Relaxed structures from a DFT study of BH2N(CH3)2 adsorbed on W(110)

They can include metastable forms and reference structures, such as a clean host or a free molecule. Learned potentials proposed many of the starting structures, and made any amorphous part.

A slab (BC2H8NW64), relaxed in rev-vdW-DF2 with the first 32 atoms held:
76
Lattice="10.9878 0 0 -3.6626 10.3594 0 0 0 25" pbc="T T F"
W 0 0 6
W 2.747 0 6
W 5.494 0 6
W 8.241 0 6
W -0.916 2.59 6
W 1.831 2.59 6
W 4.578 2.59 6
W 7.325 2.59 6
W -1.831 5.18 6
W 0.916 5.18 6
W 3.663 5.18 6
W 6.41 5.18 6
W -2.747 7.769 6
W 0 7.769 6
W 2.747 7.769 6
W 5.494 7.769 6
W 0.916 1.295 8.243
W 3.663 1.295 8.243
W 6.41 1.295 8.243
W 9.156 1.295 8.243
W 0 3.885 8.243
W 2.747 3.885 8.243
W 5.494 3.885 8.243
W 8.241 3.885 8.243
W -0.916 6.475 8.243
W 1.831 6.475 8.243
W 4.578 6.475 8.243
W 7.325 6.475 8.243
W -1.831 9.064 8.243
W 0.916 9.064 8.243
W 3.663 9.064 8.243
W 6.41 9.064 8.243
W 2.745 0 10.492
W 5.494 -0.001 10.496
W 10.985 0.001 10.483
W 1.833 2.589 10.484
W 4.578 2.591 10.494
W 7.324 2.574 10.473
W 10.065 2.593 10.495
W 0.906 5.189 10.494
W 3.662 5.182 10.481
W 6.413 5.17 10.491
W 9.15 5.184 10.494
W -2.732 7.764 10.495
W 0.01 7.775 10.477
W 2.75 7.768 10.488
W 5.497 7.768 10.486
W 4.581 10.358 10.489
W 0.042 3.853 12.641
W 5.479 3.88 12.639
W -1.831 9.077 12.641
W 0.919 1.292 12.66
W 3.666 1.29 12.664
W 6.413 1.296 12.653
W 9.162 1.291 12.663
W 2.749 3.884 12.657
W 8.266 3.882 12.707
W 1.847 6.477 12.651
W 4.564 6.474 12.661
W 7.261 6.516 12.687
W 0.92 9.062 12.651
W 3.665 9.066 12.659
W 6.401 9.081 12.661
W -0.898 6.458 12.754
B 8.539 5.541 14.333
H 8.327 4.296 14.628
H 7.48 6.251 14.595
N -1.22 6.148 14.981
H -0.235 4.267 15.155
H -2.133 8.037 15.309
C -0.321 5.225 15.699
H 0.682 5.666 15.793
C -1.41 7.367 15.798
H -0.45 7.892 15.906
H -0.73 5.007 16.702
H -1.798 7.095 16.796

A slab (BC2H8NW64), relaxed in rev-vdW-DF2 with the first 32 atoms held:
76
Lattice="10.9878 0 0 -3.6626 10.3594 0 0 0 25" pbc="T T F"
W 0 0 6
W 2.747 0 6
W 5.494 0 6
W 8.241 0 6
W -0.916 2.59 6
W 1.831 2.59 6
W 4.578 2.59 6
W 7.325 2.59 6
W -1.831 5.18 6
W 0.916 5.18 6
W 3.663 5.18 6
W 6.41 5.18 6
W -2.747 7.769 6
W 0 7.769 6
W 2.747 7.769 6
W 5.494 7.769 6
W 0.916 1.295 8.243
W 3.663 1.295 8.243
W 6.41 1.295 8.243
W 9.156 1.295 8.243
W 0 3.885 8.243
W 2.747 3.885 8.243
W 5.494 3.885 8.243
W 8.241 3.885 8.243
W -0.916 6.475 8.243
W 1.831 6.475 8.243
W 4.578 6.475 8.243
W 7.325 6.475 8.243
W -1.831 9.064 8.243
W 0.916 9.064 8.243
W 3.663 9.064 8.243
W 6.41 9.064 8.243
W -0.002 0.001 10.492
W 2.748 -0.001 10.495
W 8.238 0.002 10.483
W -0.916 2.59 10.489
W 1.829 2.591 10.492
W 4.577 2.575 10.471
W 7.319 2.592 10.492
W 0.913 5.182 10.483
W 3.669 5.171 10.491
W 6.399 5.187 10.493
W 9.153 5.185 10.492
W -2.734 7.776 10.471
W 0.003 7.769 10.488
W 2.757 7.762 10.492
W 5.505 7.766 10.491
W 1.833 10.357 10.488
W 8.291 3.85 12.646
W 2.739 3.885 12.639
W 6.407 9.073 12.639
W 0.921 1.292 12.662
W 3.671 1.299 12.652
W 6.417 1.294 12.66
W 9.162 1.291 12.663
W 0.006 3.881 12.663
W 5.515 3.884 12.7
W -0.912 6.468 12.659
W 1.806 6.477 12.65
W 4.53 6.509 12.743
W 7.334 6.455 12.7
W -1.832 9.055 12.652
W 0.913 9.066 12.659
W 3.653 9.088 12.65
B 5.907 5.535 14.348
H 5.838 4.266 14.608
H 7.081 6.023 14.607
N 4.793 6.324 15.011
H 3.553 4.624 15.271
H 5.987 8.058 15.271
C 3.776 5.575 15.775
H 2.85 6.166 15.848
C 5.163 7.533 15.774
H 4.299 8.211 15.847
H 4.155 5.362 16.791
H 5.489 7.247 16.791
